Relaxed structures from a DFT study of a free-standing (100) film of 6 cation layers cut from monoclinic (P21/c) Hf0.5Zr0.5O2; Hf and Zr in alternate planes, with 1 × (O replaced by 2 Cl) on each face per 27 Å² cell

They can include metastable forms, forms that only their symmetry keeps from distorting, and reference structures, such as a clean host or a free molecule. Many lattices were held, and may come from another functional. Learned potentials proposed many of the starting structures, and made any amorphous part.

A film (4 Cl, 6 Hf, 22 O and 6 Zr atoms), relaxed in r2SCAN+rVV10:
38
Lattice="5.2088 0 0 0 5.2685 0 0 0 30.8" pbc="T T F"
Cl 3.76 5.011 7.003
Cl 1.415 2.135 7.523
O 0.982 4.69 8.721
Zr 2.597 0.363 8.983
Hf 0.25 3.053 9.553
O 3.969 1.642 10.125
O 3.777 4.217 10.132
O 1.427 1.596 10.552
O 1.061 4.024 11.139
Zr 4.998 0.326 11.585
Hf 2.802 2.926 11.625
O 4.406 2.098 12.618
O 3.423 4.718 12.59
O 0.816 0.265 13.381
O 1.852 2.815 13.424
Hf 0.231 2.046 14.403
Zr 2.404 4.691 14.385
O 3.876 0.724 15.24
O 3.977 3.344 15.261
O 1.362 0.839 15.791
O 1.276 3.462 15.783
Hf 2.826 2.135 16.643
Zr 5.003 4.757 16.641
O 4.393 1.289 17.65
O 3.408 3.945 17.661
O 1.792 2.078 18.396
O 0.813 4.707 18.439
Hf 0.23 1.228 19.409
Zr 2.412 3.915 19.457
O 3.959 2.514 20.15
O 3.896 5.231 20.416
O 1.245 2.637 20.764
O 1.335 0.058 20.887
Hf 2.817 1.426 21.554
Zr 5.008 3.852 21.821
O 3.403 3.066 22.457
Cl 4.084 0.432 23.422
Cl 0.945 3.067 23.797

A film (4 Cl, 6 Hf, 22 O and 6 Zr atoms), relaxed in r2SCAN+rVV10:
38
Lattice="5.2088 0 0 0 5.2685 0 0 0 30.6" pbc="T T F"
Cl 3.544 1.091 7.01
Cl 1.476 3.749 7.399
O 0.793 1.121 8.362
Zr 2.398 0.334 8.992
Hf 0.209 2.761 9.27
O 3.936 4.13 9.933
O 3.843 1.55 10.051
O 1.289 4.226 10.404
O 1.349 1.674 10.67
Zr 5.011 0.271 11.362
Hf 2.829 2.959 11.409
O 4.391 2.108 12.42
O 3.418 4.745 12.384
O 0.801 0.245 13.158
O 1.782 2.901 13.164
Hf 0.217 2.055 14.173
Zr 2.393 4.7 14.179
O 3.873 0.731 15.03
O 3.964 3.348 15.038
O 1.359 0.846 15.563
O 1.268 3.463 15.571
Hf 2.821 2.14 16.429
Zr 4.997 4.762 16.422
O 4.387 1.293 17.437
O 3.406 3.949 17.443
O 1.786 2.086 18.181
O 0.813 4.717 18.218
Hf 0.225 1.235 19.193
Zr 2.407 3.923 19.24
O 3.953 2.521 19.932
O 3.893 5.237 20.198
O 1.239 2.645 20.55
O 1.331 0.065 20.669
Hf 2.813 1.433 21.332
Zr 5.002 3.859 21.61
O 3.396 3.074 22.24
Cl 4.082 0.446 23.202
Cl 0.939 3.097 23.59

A film (4 Cl, 6 Hf, 22 O and 6 Zr atoms), relaxed in r2SCAN+rVV10:
38
Lattice="5.2088 0 0 0 5.2685 0 0 0 30.5" pbc="T T F"
Cl 3.758 5.046 6.986
Cl 1.412 2.17 7.505
O 0.978 4.724 8.706
Zr 2.593 0.399 8.966
Hf 0.244 3.087 9.536
O 3.964 1.676 10.109
O 3.771 4.251 10.116
O 1.421 1.629 10.533
O 1.054 4.055 11.123
Zr 4.99 0.357 11.569
Hf 2.795 2.957 11.608
O 4.396 2.125 12.603
O 3.418 4.746 12.577
O 0.811 0.294 13.362
O 1.843 2.844 13.406
Hf 0.223 2.072 14.386
Zr 2.396 4.714 14.37
O 3.869 0.747 15.229
O 3.969 3.367 15.243
O 1.35 0.861 15.774
O 1.268 3.486 15.766
Hf 2.814 2.152 16.629
Zr 4.995 4.779 16.625
O 3.407 3.954 17.643
O 4.362 1.297 17.657
O 1.762 2.1 18.363
O 0.802 4.738 18.426
Hf 0.212 1.247 19.41
Zr 2.407 3.943 19.428
O 3.942 2.545 20.189
O 3.865 5.236 20.446
O 1.261 2.678 20.698
O 1.298 0.072 20.885
Hf 2.751 1.443 21.656
Zr 4.995 3.822 21.742
O 3.544 2.968 22.572
Cl 3.939 0.251 23.478
Cl 1.048 2.413 23.514
